Relaxed structures from a DFT study of Mn substituting for Sc at the coincidence interface of Al3Sc(111) with O-terminated α-quartz SiO2(0001)

They can include metastable forms and reference structures, such as a clean host or a free molecule. Learned potentials proposed many of the starting structures, and made any amorphous part.

A periodic cell (Al60MnO48Sc19Si20, net moment 3.5 μB), relaxed in r2SCAN with the first 24 atoms held:
148
Lattice="8.6688 5.0049 0 -8.6688 5.0049 0 -0.9895 0.6145 26.0755" pbc="T T T"
Si -1.861 3.516 21.544
Si -6.321 6.066 21.567
Si 2.376 6.011 21.687
Si -1.43 8.113 21.749
O 2.099 2.583 21.96
O -2.145 4.993 22.058
O 1.904 7.372 22.425
O -1.345 9.436 22.685
O -1.459 2.54 22.798
O 2.559 5.065 23.048
O -6.461 5.19 22.994
O -0.917 7.055 22.97
Al 2.22 3.282 23.623
Al -2.137 5.674 23.707
Al 2.312 8.431 23.849
Sc 6.624 5.895 24.072
Al -0.446 3.307 24.202
Sc 0.767 5.935 24.161
Al -0.732 8.459 24.285
Al -3.807 3.241 24.42
Al 3.835 5.717 24.376
Sc -4.898 5.806 24.434
Al -7.719 5.936 24.428
Al -3.647 8.241 24.405
Sc -1.072 3.6 0.403
Al 3.324 6.03 0.437
Sc 1.822 8.49 0.449
Al 0.352 1.07 0.523
Al 1.844 3.594 0.511
Al 0.371 6.044 0.508
Al -1.105 8.575 0.487
Al -3.957 3.55 0.65
Al -5.411 6.018 0.596
Al 6.185 6.028 0.584
Al -2.531 6.075 0.628
Sc 4.683 3.508 0.665
Al -1.059 1.886 2.881
Sc 1.824 1.881 2.919
Al -5.418 4.362 2.919
Al -2.5 4.356 2.918
Al 0.366 4.376 2.882
Al 3.241 4.385 2.92
Sc -1.062 6.895 2.897
Al 1.82 6.871 2.883
Sc 4.703 6.855 2.929
Al 0.379 9.392 2.885
Al 6.158 4.38 2.952
Al -3.956 6.86 2.962
Al 0.386 7.715 5.248
Al -2.499 2.711 5.277
Al 0.382 2.714 5.289
Al 3.264 2.708 5.309
Al -6.848 5.214 5.278
Sc -3.961 5.193 5.301
Al -1.067 5.212 5.271
Sc 1.825 5.214 5.289
Al 4.719 5.207 5.311
Sc 7.612 5.221 5.271
Al -2.513 7.705 5.295
Al 3.28 7.695 5.29
Sc -1.092 3.569 7.64
Al 0.373 6.024 7.644
Al -1.051 8.546 7.599
Sc 1.83 8.486 7.607
Al 0.386 1.034 7.669
Al -3.963 3.529 7.686
Al 1.814 3.536 7.697
Sc 4.723 3.549 7.694
Al -5.448 6.046 7.664
Al -2.576 6.015 7.671
Al 3.268 6.02 7.705
Al 6.169 6.053 7.661
Mn 1.819 1.981 9.868
Al -5.476 4.402 9.948
Sc -1.1 6.853 9.923
Al 0.412 9.381 9.926
Al -0.938 1.865 10.002
Al 6.342 4.469 9.958
Al -4.063 6.809 10.025
Al 0.422 4.364 10.059
Sc 4.717 6.896 10.051
Al 3.228 4.369 10.202
Al 1.774 6.778 10.159
Al -2.378 4.27 10.261
Al -7.058 5.516 11.982
Al -2.571 7.619 12.135
Al 5.081 4.947 12.226
Al 2.286 3.015 12.403
Al 2.411 8.054 12.36
Sc -4.177 4.912 12.469
Al -0.072 6.785 12.533
Sc -1.04 2.031 12.862
O 0.663 3.334 13.229
O -8.556 5.409 13.294
O -3.346 6.539 13.408
O -4.806 3.089 13.498
O 5.71 6.221 13.501
O 1.017 7.971 13.626
O -0.404 5.656 13.819
O 3.211 3.118 13.921
Si 0.176 4.326 14.432
Si 4.578 6.964 14.431
Si 0.35 9.251 14.427
Si -4.347 7.169 14.536
O -1.018 3.308 15.007
O 3.522 5.857 14.952
O -4.993 5.796 15.143
O -1.017 8.691 15.068
O 1.221 4.665 15.608
O -7.438 4.923 15.604
O -3.403 2.676 15.705
O -3.465 7.887 15.667
Si 2.539 5.411 16.172
Si -2.009 3.2 16.324
Si -6.077 5.473 16.296
Si -2.056 8.355 16.265
O -2.154 4.662 16.964
O 2.166 6.785 16.953
O 6.318 4.719 17.057
O -5.5 4.269 17.186
O 3.216 4.358 17.195
O -6.279 6.802 17.198
O -1.479 7.206 17.247
O -1.445 2.144 17.412
Si 2.763 7.916 17.947
Si -1.681 5.8 18.026
Si 2.799 3.085 18.113
Si 7.002 5.703 18.131
O 4.11 7.368 18.634
O -0.254 10.062 18.555
O -0.265 5.375 18.659
O 1.51 3.474 18.992
O -4.618 7.77 19.085
O 1.658 8.268 19.058
O -2.807 5.908 19.176
O 6.034 5.81 19.426
Si 0.567 9.262 19.699
Si 0.45 4.413 19.753
Si 4.841 6.779 19.943
Si -3.774 6.819 20.103
O -0.653 3.478 20.453
O -0.406 8.275 20.524
O -7.401 5.399 20.581
O -3.198 2.94 20.831
O 1.172 5.389 20.827
O 3.741 5.993 20.837
O -4.827 5.893 20.927
O -2.867 7.726 21.111

A periodic cell (Al60MnO48Sc19Si20, net moment 3.9 μB), relaxed in r2SCAN with the first 24 atoms held:
148
Lattice="8.6688 5.0049 0 -8.6688 5.0049 0 -0.9895 0.6145 26.0755" pbc="T T T"
Si -1.861 3.516 21.544
Si -6.321 6.066 21.567
Si 2.376 6.011 21.687
Si -1.43 8.113 21.749
O 2.099 2.583 21.96
O -2.145 4.993 22.058
O 1.904 7.372 22.425
O -1.345 9.436 22.685
O -1.459 2.54 22.798
O 2.559 5.065 23.048
O -6.461 5.19 22.994
O -0.917 7.055 22.97
Al 2.22 3.282 23.623
Al -2.137 5.674 23.707
Al 2.312 8.431 23.849
Sc 6.624 5.895 24.072
Al -0.446 3.307 24.202
Sc 0.767 5.935 24.161
Al -0.732 8.459 24.285
Al -3.807 3.241 24.42
Al 3.835 5.717 24.376
Sc -4.898 5.806 24.434
Al -7.719 5.936 24.428
Al -3.647 8.241 24.405
Sc -1.081 3.604 0.398
Al 3.315 6.035 0.432
Sc 1.812 8.493 0.448
Al 0.34 1.071 0.516
Al 1.832 3.601 0.507
Al 0.36 6.048 0.506
Al -1.116 8.578 0.484
Al -3.968 3.55 0.644
Al -5.418 6.018 0.59
Al 6.175 6.03 0.58
Al -2.543 6.076 0.63
Sc 4.67 3.511 0.658
Al -1.078 1.892 2.871
Sc 1.804 1.887 2.894
Al -5.438 4.367 2.911
Al -2.519 4.361 2.914
Al 0.347 4.383 2.877
Al 3.22 4.392 2.908
Al 6.141 4.387 2.942
Sc -1.082 6.9 2.904
Al 1.8 6.879 2.882
Sc 4.683 6.862 2.921
Al 0.36 9.396 2.881
Al -3.976 6.865 2.951
Al -2.528 2.716 5.272
Al 0.347 2.723 5.267
Al 3.233 2.716 5.271
Al -6.876 5.215 5.254
Sc -3.977 5.206 5.288
Al -1.09 5.219 5.285
Sc 1.794 5.23 5.278
Al 4.686 5.22 5.29
Sc 7.579 5.222 5.261
Al -2.531 7.709 5.294
Al 0.357 7.722 5.257
Al 3.252 7.708 5.283
Al 0.307 1.002 7.644
Sc -1.107 3.517 7.646
Al 1.762 3.587 7.647
Sc 4.62 3.555 7.639
Al -5.426 6.038 7.609
Al 6.108 6.028 7.647
Al -1.097 8.503 7.62
Sc 1.813 8.543 7.608
Al -3.979 3.551 7.672
Al -2.547 6.038 7.687
Al 3.221 6.05 7.693
Al 0.311 6.057 7.682
Sc 1.8 1.922 9.892
Al 6.244 4.308 9.86
Mn -1.108 6.815 9.899
Al -5.473 4.367 9.955
Al -3.937 6.833 9.968
Sc 4.676 6.912 10.037
Al 0.306 9.287 9.975
Al -1.097 1.827 10.052
Al 0.329 4.447 10.054
Al -2.451 4.385 10.183
Al 3.218 4.427 10.227
Al 1.682 6.825 10.155
Al -7.089 5.382 12.077
Al -2.442 7.605 12.089
Al 5.248 5.004 12.189
Al -0.033 6.778 12.447
Al 2.437 7.975 12.415
Al 2.283 2.965 12.455
Sc -4.239 4.898 12.456
Sc -0.907 1.977 12.9
O 0.724 3.279 13.338
O -3.321 6.532 13.331
O -8.515 5.316 13.386
O -4.731 3.022 13.473
O 5.828 6.195 13.546
O -0.408 5.591 13.683
O 1.063 7.866 13.699
O 3.301 3.134 13.893
Si 0.185 4.347 14.444
Si 4.654 6.926 14.437
Si -4.28 7.154 14.499
Si 0.412 9.147 14.502
O 3.592 5.825 14.957
O -0.997 3.34 15.051
O -4.958 5.786 15.1
O -0.95 8.624 15.165
O 1.219 4.769 15.6
O -3.379 2.671 15.718
O -7.356 4.839 15.652
O -3.414 7.84 15.66
Si 2.572 5.448 16.167
Si -6.008 5.468 16.293
Si -2.039 8.334 16.314
Si -1.997 3.206 16.351
O 2.228 6.846 16.918
O -2.166 4.664 16.994
O 6.306 4.716 17.067
O -5.401 4.316 17.235
O 3.205 4.38 17.205
O -6.246 6.822 17.151
O -1.493 7.208 17.335
O -1.44 2.142 17.435
Si 2.81 7.95 17.948
Si 2.816 3.084 18.103
Si 7.001 5.696 18.141
Si -1.675 5.779 18.068
O 4.133 7.361 18.643
O -0.255 10.049 18.555
O -0.243 5.343 18.656
O 1.531 3.441 19.006
O 1.678 8.283 19.041
O -4.591 7.747 19.058
O -2.788 5.868 19.231
O 6.043 5.798 19.445
Si 0.574 9.256 19.696
Si 0.467 4.388 19.757
Si 4.85 6.77 19.955
Si -3.767 6.811 20.109
O -0.647 3.467 20.458
O -0.393 8.266 20.529
O -7.399 5.397 20.58
O -3.198 2.936 20.84
O 1.18 5.378 20.826
O 3.744 5.988 20.843
O -4.827 5.897 20.933
O -2.868 7.734 21.11

A periodic cell (Al60MnO48Sc19Si20, net moment 3.6 μB), relaxed in r2SCAN with the first 24 atoms held:
148
Lattice="8.6688 5.0049 0 -8.6688 5.0049 0 -0.9895 0.6145 26.0755" pbc="T T T"
Si -1.861 3.516 21.544
Si -6.321 6.066 21.567
Si 2.376 6.011 21.687
Si -1.43 8.113 21.749
O 2.099 2.583 21.96
O -2.145 4.993 22.058
O 1.904 7.372 22.425
O -1.345 9.436 22.685
O -1.459 2.54 22.798
O 2.559 5.065 23.048
O -6.461 5.19 22.994
O -0.917 7.055 22.97
Al 2.22 3.282 23.623
Al -2.137 5.674 23.707
Al 2.312 8.431 23.849
Sc 6.624 5.895 24.072
Al -0.446 3.307 24.202
Sc 0.767 5.935 24.161
Al -0.732 8.459 24.285
Al -3.807 3.241 24.42
Al 3.835 5.717 24.376
Sc -4.898 5.806 24.434
Al -7.719 5.936 24.428
Al -3.647 8.241 24.405
Sc -1.092 3.577 0.402
Al 3.305 6.009 0.432
Sc 1.799 8.467 0.444
Al 0.328 1.045 0.513
Al 1.82 3.574 0.505
Al 0.347 6.023 0.499
Al -1.128 8.553 0.481
Al -3.982 3.522 0.638
Sc 4.655 3.482 0.647
Al -5.427 5.987 0.592
Al 6.161 6.007 0.578
Al -2.55 6.052 0.622
Al -1.099 1.845 2.872
Sc 1.782 1.837 2.888
Al -5.461 4.318 2.907
Al -2.538 4.316 2.907
Al 0.325 4.335 2.872
Al 3.201 4.345 2.9
Al 6.119 4.34 2.93
Al -3.996 6.818 2.936
Al 1.78 6.83 2.877
Sc 4.663 6.82 2.923
Sc -1.1 6.853 2.886
Al 0.341 9.349 2.872
Sc 7.554 5.158 5.246
Al 0.339 7.656 5.239
Al 3.201 2.644 5.255
Al -2.555 2.653 5.272
Al 0.317 2.655 5.259
Al -6.904 5.148 5.259
Sc -4.012 5.138 5.271
Al -1.119 5.149 5.264
Sc 1.771 5.158 5.269
Al 4.659 5.157 5.277
Al -2.558 7.641 5.26
Al 3.224 7.643 5.296
Sc 4.609 3.426 7.596
Al 1.742 3.501 7.636
Al -5.477 5.939 7.611
Al -2.614 5.918 7.64
Al 0.311 5.959 7.633
Al 6.058 5.967 7.608
Al -1.128 8.438 7.56
Sc 1.742 8.455 7.642
Al 0.26 0.933 7.653
Al -4.025 3.442 7.678
Sc -1.125 3.467 7.651
Al 3.204 5.961 7.687
Al 6.167 4.272 9.754
Mn 4.629 6.748 9.803
Sc 1.759 1.87 9.897
Sc -1.141 6.754 9.933
Al -5.455 4.217 9.99
Al -4.016 6.728 9.97
Al 0.3 9.296 10.032
Al -1.254 1.71 10.081
Al 0.311 4.322 10.101
Al -2.598 4.148 10.167
Al 3.305 4.384 10.161
Al 1.781 6.758 10.26
Al 5.449 5.454 11.947
Al -7.06 5.434 12.121
Al -2.567 7.831 12.076
Al 2.259 3.072 12.418
Sc -4.21 5 12.468
Al 2.45 8.01 12.486
Al -0.109 6.843 12.593
Sc -0.789 2.104 12.896
O 0.714 3.524 13.277
O -3.377 6.723 13.317
O -4.733 3.115 13.53
O -8.454 5.426 13.458
O 5.904 6.398 13.497
O 1.039 7.949 13.737
O 3.214 3.212 13.905
O -0.518 5.735 13.895
Si 4.715 7.018 14.442
Si 0.195 4.465 14.502
Si -4.342 7.268 14.512
Si 0.415 9.236 14.557
O 3.7 5.871 14.966
O -0.883 3.356 15.12
O -4.965 5.866 15.103
O -0.98 8.723 15.161
O 1.299 4.856 15.597
O -3.315 2.743 15.731
O -7.343 4.872 15.727
O -3.457 7.947 15.666
Si 2.653 5.522 16.164
Si -5.986 5.535 16.321
Si -2.068 8.412 16.312
Si -1.934 3.251 16.381
O 2.299 6.937 16.878
O -2.119 4.721 16.99
O 6.296 4.791 17.075
O 3.24 4.462 17.237
O -6.228 6.902 17.153
O -5.357 4.404 17.276
O -1.516 7.276 17.32
O -1.416 2.195 17.49
Si 2.847 8.017 17.949
Si 2.82 3.16 18.114
Si -1.677 5.849 18.065
Si 7.008 5.738 18.166
O -0.258 10.062 18.564
O -0.254 5.429 18.686
O 4.154 7.407 18.653
O 1.51 3.507 18.982
O 1.686 8.308 19.026
O -4.612 7.807 19.095
O -2.812 5.918 19.206
O 6.048 5.821 19.469
Si 0.573 9.261 19.697
Si 0.445 4.43 19.757
Si 4.847 6.787 19.964
Si -3.782 6.842 20.111
O -0.666 3.484 20.436
O -0.393 8.266 20.526
O -7.404 5.399 20.586
O 3.73 5.989 20.823
O -3.215 2.941 20.871
O 1.161 5.384 20.851
O -4.83 5.904 20.923
O -2.873 7.744 21.12

A periodic cell (Al60MnO48Sc19Si20, net moment 4.3 μB), relaxed in r2SCAN with the first 24 atoms held:
148
Lattice="8.6688 5.0049 0 -8.6688 5.0049 0 -0.9895 0.6145 26.0755" pbc="T T T"
Si -1.861 3.516 21.544
Si -6.321 6.066 21.567
Si 2.376 6.011 21.687
Si -1.43 8.113 21.749
O 2.099 2.583 21.96
O -2.145 4.993 22.058
O 1.904 7.372 22.425
O -1.345 9.436 22.685
O -1.459 2.54 22.798
O 2.559 5.065 23.048
O -6.461 5.19 22.994
O -0.917 7.055 22.97
Al 2.22 3.282 23.623
Al -2.137 5.674 23.707
Al 2.312 8.431 23.849
Sc 6.624 5.895 24.072
Al -0.446 3.307 24.202
Sc 0.767 5.935 24.161
Al -0.732 8.459 24.285
Al -3.807 3.241 24.42
Al 3.835 5.717 24.376
Sc -4.898 5.806 24.434
Al -7.719 5.936 24.428
Al -3.647 8.241 24.405
Sc -1.072 3.593 0.397
Al 3.325 6.024 0.428
Sc 1.82 8.481 0.443
Al 0.347 1.059 0.51
Al 1.842 3.587 0.497
Al 0.367 6.037 0.499
Al -1.109 8.566 0.478
Al -3.96 3.54 0.639
Al -5.41 6.007 0.583
Al 6.183 6.019 0.573
Al -2.53 6.067 0.618
Sc 4.679 3.498 0.651
Al -1.063 1.868 2.864
Sc 1.82 1.864 2.878
Al -5.423 4.346 2.901
Al -2.502 4.339 2.9
Al 0.365 4.361 2.863
Al 3.242 4.369 2.9
Al 6.154 4.363 2.93
Al -3.958 6.848 2.936
Sc 4.7 6.842 2.913
Sc -1.065 6.877 2.879
Al 1.816 6.857 2.873
Al 0.377 9.373 2.869
Al 0.371 2.689 5.246
Al -6.854 5.183 5.242
Sc 7.6 5.192 5.241
Al 0.383 7.692 5.233
Al -2.508 2.684 5.266
Al 3.261 2.684 5.252
Sc -3.958 5.171 5.26
Al -1.068 5.183 5.251
Sc 1.826 5.194 5.256
Al 4.714 5.192 5.283
Al -2.512 7.681 5.26
Al 3.271 7.681 5.276
Al 0.325 0.987 7.613
Sc -1.061 3.509 7.632
Al 1.81 3.524 7.602
Sc 4.688 3.496 7.644
Al -5.4 5.986 7.578
Al -2.548 5.974 7.616
Al 0.38 5.996 7.596
Al 6.146 6.013 7.639
Al -1.078 8.515 7.573
Sc 1.804 8.495 7.626
Al -3.962 3.494 7.651
Al 3.281 6.018 7.659
Sc 1.85 1.854 9.844
Al -5.432 4.312 9.947
Al 6.139 4.314 9.93
Sc -1.036 6.817 9.864
Al -3.947 6.789 9.991
Al 0.348 9.361 9.974
Al -1.056 1.864 10.074
Al -2.476 4.298 10.082
Al 0.402 4.338 10.083
Al 3.227 4.351 10.136
Sc 4.708 6.837 10.069
Al 1.801 6.774 10.182
Mn 7.233 5.151 12.132
Al -7.087 5.43 12.144
Al -2.351 7.469 12.12
Al 2.258 2.975 12.389
Al 4.678 4.509 12.424
Sc -4.133 4.818 12.425
Al 0.079 6.599 12.516
Al 2.47 7.98 12.455
O -4.651 2.985 13.434
O -8.493 5.175 13.351
O -3.214 6.411 13.401
O 3.738 3.328 13.549
O 5.441 5.781 13.457
O 1.154 3.282 13.654
O -0.378 5.408 13.668
O 1.116 7.772 13.73
Si 4.61 6.798 14.407
Si -4.199 7.174 14.447
Si 0.251 4.231 14.541
Si 0.427 9.068 14.511
O 3.395 5.903 14.997
O -5.169 5.999 14.998
O -0.883 3.28 15.203
O -0.938 8.521 15.157
O -3.292 2.504 15.633
O -7.388 4.806 15.669
O -3.423 7.837 15.665
O 1.071 4.897 15.789
Si -6.073 5.532 16.273
Si 2.46 5.521 16.265
Si -2.023 8.28 16.325
Si -1.976 3.124 16.352
O -2.266 4.571 17.02
O 2.193 6.917 17.041
O 6.332 4.658 17.077
O -5.365 4.377 17.153
O 3.177 4.419 17.229
O -6.3 6.847 17.184
O -1.525 7.121 17.318
O -1.482 2.104 17.511
Si 2.862 8.05 17.967
Si 2.806 3.111 18.118
Si -1.719 5.693 18.054
Si 6.982 5.651 18.167
O 4.196 7.447 18.634
O -0.268 10.017 18.58
O -0.28 5.294 18.656
O -4.582 7.746 19.042
O 1.549 3.451 19.058
O 1.785 8.415 19.106
O -2.808 5.834 19.239
O 6 5.742 19.457
Si 0.583 9.278 19.731
Si 0.458 4.387 19.773
Si 4.851 6.776 19.942
Si -3.768 6.805 20.096
O -0.641 3.452 20.478
O -0.363 8.253 20.549
O -7.46 5.447 20.626
O 1.155 5.391 20.844
O 3.715 6.006 20.805
O -3.194 2.913 20.861
O -4.838 5.894 20.92
O -2.862 7.725 21.1

A periodic cell (Al60MnO48Sc19Si20, net moment 4 μB), relaxed in r2SCAN with the first 24 atoms held:
148
Lattice="8.6688 5.0049 0 -8.6688 5.0049 0 -0.9895 0.6145 26.0755" pbc="T T T"
Si -1.861 3.516 21.544
Si -6.321 6.066 21.567
Si 2.376 6.011 21.687
Si -1.43 8.113 21.749
O 2.099 2.583 21.96
O -2.145 4.993 22.058
O 1.904 7.372 22.425
O -1.345 9.436 22.685
O -1.459 2.54 22.798
O 2.559 5.065 23.048
O -6.461 5.19 22.994
O -0.917 7.055 22.97
Al 2.22 3.282 23.623
Al -2.137 5.674 23.707
Al 2.312 8.431 23.849
Sc 6.624 5.895 24.072
Al -0.446 3.307 24.202
Sc 0.767 5.935 24.161
Al -0.732 8.459 24.285
Al -3.807 3.241 24.42
Al 3.835 5.717 24.376
Sc -4.898 5.806 24.434
Al -7.719 5.936 24.428
Al -3.647 8.241 24.405
Sc -1.074 3.624 0.39
Al 3.324 6.057 0.423
Sc 1.819 8.512 0.444
Al 0.346 1.092 0.507
Al 1.841 3.62 0.496
Al 0.366 6.068 0.497
Al -1.11 8.596 0.475
Al -3.96 3.571 0.639
Al -5.413 6.043 0.576
Al 6.183 6.049 0.573
Al -2.535 6.096 0.618
Sc 4.679 3.532 0.653
Al -1.067 1.927 2.859
Sc 1.817 1.922 2.873
Al -5.426 4.402 2.898
Al -2.504 4.394 2.899
Al 0.358 4.417 2.862
Al 3.234 4.427 2.895
Al 6.15 4.42 2.931
Al -3.963 6.9 2.934
Sc -1.069 6.936 2.874
Al 1.813 6.912 2.867
Sc 4.695 6.897 2.908
Al 0.372 9.432 2.865
Al 0.365 2.773 5.242
Al 3.255 2.767 5.247
Al -6.859 5.268 5.232
Al -1.073 5.266 5.247
Sc 7.595 5.276 5.244
Al 0.375 7.771 5.22
Al -2.507 2.766 5.253
Sc -3.963 5.248 5.26
Sc 1.816 5.278 5.258
Al 4.706 5.272 5.278
Al -2.519 7.76 5.258
Al 3.268 7.756 5.264
Al 0.333 1.089 7.604
Al -3.961 3.588 7.643
Sc -1.081 3.614 7.627
Al 1.796 3.633 7.603
Sc 4.676 3.613 7.629
Al -5.418 6.102 7.559
Al -2.554 6.082 7.62
Al 0.365 6.1 7.613
Al 6.135 6.113 7.634
Al -1.076 8.601 7.561
Sc 1.808 8.591 7.587
Al 3.255 6.107 7.674
Sc 1.832 1.99 9.864
Al -5.467 4.417 9.87
Al 6.269 4.479 9.899
Al -3.957 6.941 9.911
Sc -1.066 6.937 9.898
Al 0.35 9.432 9.928
Al -1.063 1.96 10.05
Sc 4.705 6.958 10.042
Al 0.373 4.475 10.065
Al -2.486 4.422 10.173
Al 3.247 4.486 10.23
Al 1.78 6.91 10.184
Mn -4.42 5.316 11.982
Al -7.143 5.492 12.049
Al -2.568 7.587 12.152
Al 5.187 4.981 12.262
Al 2.236 3.043 12.45
Al -0.051 6.828 12.549
Al 2.559 8.149 12.462
Sc -0.979 2.049 12.946
O 0.647 3.396 13.284
O -3.413 6.458 13.318
O -8.514 5.418 13.396
O 5.795 6.213 13.548
O -4.843 2.937 13.635
O 1.043 7.984 13.621
O 3.187 3.027 13.927
O -0.394 5.712 13.854
Si 0.159 4.381 14.489
Si 4.616 6.88 14.507
Si -4.343 7.078 14.504
Si 0.39 9.217 14.495
O -1.024 3.335 15.044
O 3.642 5.69 15.025
O -0.98 8.657 15.108
O -4.968 5.776 15.234
O 1.229 4.68 15.649
O -3.427 7.856 15.579
O -7.396 4.856 15.677
O -3.371 2.577 15.793
Si 2.586 5.365 16.207
Si -2.064 8.32 16.263
Si -1.995 3.159 16.374
Si -6.047 5.443 16.365
O 2.229 6.773 16.939
O -2.164 4.609 17.031
O 6.31 4.679 17.072
O -5.456 4.261 17.275
O 3.214 4.311 17.252
O -6.311 6.762 17.265
O -1.514 7.167 17.258
O -1.386 2.097 17.435
Si 2.799 7.881 17.971
Si 7.021 5.655 18.139
Si -1.681 5.77 18.055
Si 2.791 3.042 18.162
O -0.237 9.995 18.548
O 4.14 7.313 18.648
O -0.244 5.368 18.66
O 1.516 3.447 19.049
O -4.613 7.727 19.114
O 1.68 8.206 19.085
O -2.782 5.88 19.228
O 6.068 5.776 19.45
Si 0.592 9.223 19.701
Si 0.453 4.409 19.766
Si 4.867 6.74 19.961
Si -3.762 6.793 20.133
O -0.657 3.479 20.457
O -0.393 8.256 20.537
O -7.38 5.379 20.569
O -3.193 2.917 20.843
O 1.165 5.393 20.84
O 3.752 5.97 20.855
O -4.813 5.878 20.968
O -2.87 7.727 21.128

A periodic cell (Al60MnO48Sc19Si20, net moment 2.4 μB), relaxed in r2SCAN with the first 24 atoms held:
148
Lattice="8.6688 5.0049 0 -8.6688 5.0049 0 -0.9895 0.6145 26.0755" pbc="T T T"
Si -1.861 3.516 21.544
Si -6.321 6.066 21.567
Si 2.376 6.011 21.687
Si -1.43 8.113 21.749
O 2.099 2.583 21.96
O -2.145 4.993 22.058
O 1.904 7.372 22.425
O -1.345 9.436 22.685
O -1.459 2.54 22.798
O 2.559 5.065 23.048
O -6.461 5.19 22.994
O -0.917 7.055 22.97
Al 2.22 3.282 23.623
Al -2.137 5.674 23.707
Al 2.312 8.431 23.849
Sc 6.624 5.895 24.072
Al -0.446 3.307 24.202
Sc 0.767 5.935 24.161
Al -0.732 8.459 24.285
Al -3.807 3.241 24.42
Al 3.835 5.717 24.376
Sc -4.898 5.806 24.434
Al -7.719 5.936 24.428
Al -3.647 8.241 24.405
Sc -1.059 3.619 0.383
Al 3.338 6.051 0.417
Sc 1.833 8.509 0.432
Al 0.359 1.087 0.501
Al 1.861 3.612 0.482
Al 0.383 6.065 0.489
Al -1.094 8.595 0.47
Sc 4.698 3.525 0.642
Al -3.944 3.572 0.638
Al -5.398 6.039 0.57
Al 6.2 6.045 0.567
Al -2.516 6.093 0.609
Al 0.387 4.41 2.837
Al 1.84 6.91 2.842
Al 0.4 9.427 2.849
Al -1.038 1.918 2.851
Sc 1.846 1.919 2.865
Al -5.395 4.402 2.88
Al -2.475 4.389 2.891
Al 3.27 4.418 2.872
Al 6.187 4.415 2.913
Al -3.93 6.891 2.918
Sc -1.04 6.927 2.865
Sc 4.728 6.895 2.908
Al 0.398 2.758 5.226
Al 3.293 2.752 5.231
Sc -3.919 5.248 5.24
Al -6.816 5.268 5.214
Al -1.035 5.255 5.236
Sc 1.849 5.26 5.185
Al 4.75 5.258 5.249
Sc 7.636 5.262 5.227
Al -2.463 7.747 5.242
Al 0.41 7.759 5.207
Al 3.305 7.757 5.235
Al -2.475 2.756 5.268
Al 3.354 6.131 7.546
Sc 1.848 8.629 7.528
Al 0.382 1.099 7.611
Sc -1.002 3.616 7.61
Al 1.873 3.616 7.559
Sc 4.772 3.556 7.57
Al -5.346 6.075 7.587
Al -2.483 6.053 7.632
Al 0.436 6.106 7.573
Al -1.03 8.598 7.586
Al -3.906 3.57 7.683
Al 6.163 6.112 7.689
Al 3.437 4.545 9.787
Al 2.003 7.027 9.816
Sc 1.89 2.003 9.905
Al -5.357 4.388 9.918
Al -3.896 6.835 9.935
Al 0.381 9.461 9.911
Al -1.091 1.913 9.989
Al 0.406 4.432 10.014
Al 6.233 4.486 10.021
Sc -0.974 6.899 9.965
Al -2.524 4.291 10.144
Mn 2.083 5.411 11.593
Al -7.073 5.343 12.062
Al -2.543 7.671 12.119
Al 4.61 5.152 12.16
Sc -4.278 4.906 12.513
Al 2.43 7.708 12.541
Al 2.157 3.099 12.628
Al -0.027 6.565 12.729
Sc -1.037 1.851 12.871
O -3.451 6.644 13.341
O 0.483 3.215 13.385
O -8.521 5.282 13.357
O 5.649 6.224 13.452
O -4.778 3.122 13.611
O 1 7.848 13.806
O -0.702 5.534 13.997
O 3.065 3.002 14.148
Si 4.58 6.932 14.488
Si 0.368 9.165 14.534
Si 0.03 4.251 14.573
Si -4.376 7.123 14.6
O 3.531 5.818 15.01
O -1.032 3.183 15.241
O -4.908 5.682 15.174
O -1.038 8.715 15.171
O 1.169 4.688 15.626
O -7.39 4.866 15.668
O -3.461 7.837 15.702
O -3.422 2.559 15.813
Si 2.511 5.38 16.192
Si -6.012 5.396 16.331
Si -2.076 8.31 16.341
Si -2.071 3.115 16.486
O 2.154 6.749 16.999
O -2.25 4.59 17.089
O -5.446 4.206 17.245
O 3.183 4.316 17.206
O 6.265 4.638 17.181
O -6.214 6.738 17.214
O -1.485 7.136 17.28
O -1.517 2.086 17.598
Si 2.799 7.85 17.988
Si 2.813 3.037 18.124
Si -1.685 5.744 18.078
Si 6.985 5.612 18.239
O -0.245 5.308 18.647
O 4.145 7.257 18.649
O -0.241 9.979 18.572
O 1.522 3.397 19.019
O -4.592 7.749 19.092
O 1.72 8.225 19.125
O -2.762 5.896 19.267
O 6.059 5.706 19.568
Si 0.601 9.215 19.722
Si 0.474 4.37 19.756
Si 4.87 6.727 19.985
Si -3.763 6.816 20.133
O -0.635 3.463 20.48
O -0.385 8.235 20.542
O -7.396 5.384 20.587
O -3.189 2.938 20.82
O 1.196 5.375 20.807
O 3.765 5.978 20.893
O -4.821 5.892 20.951
O -2.88 7.746 21.14
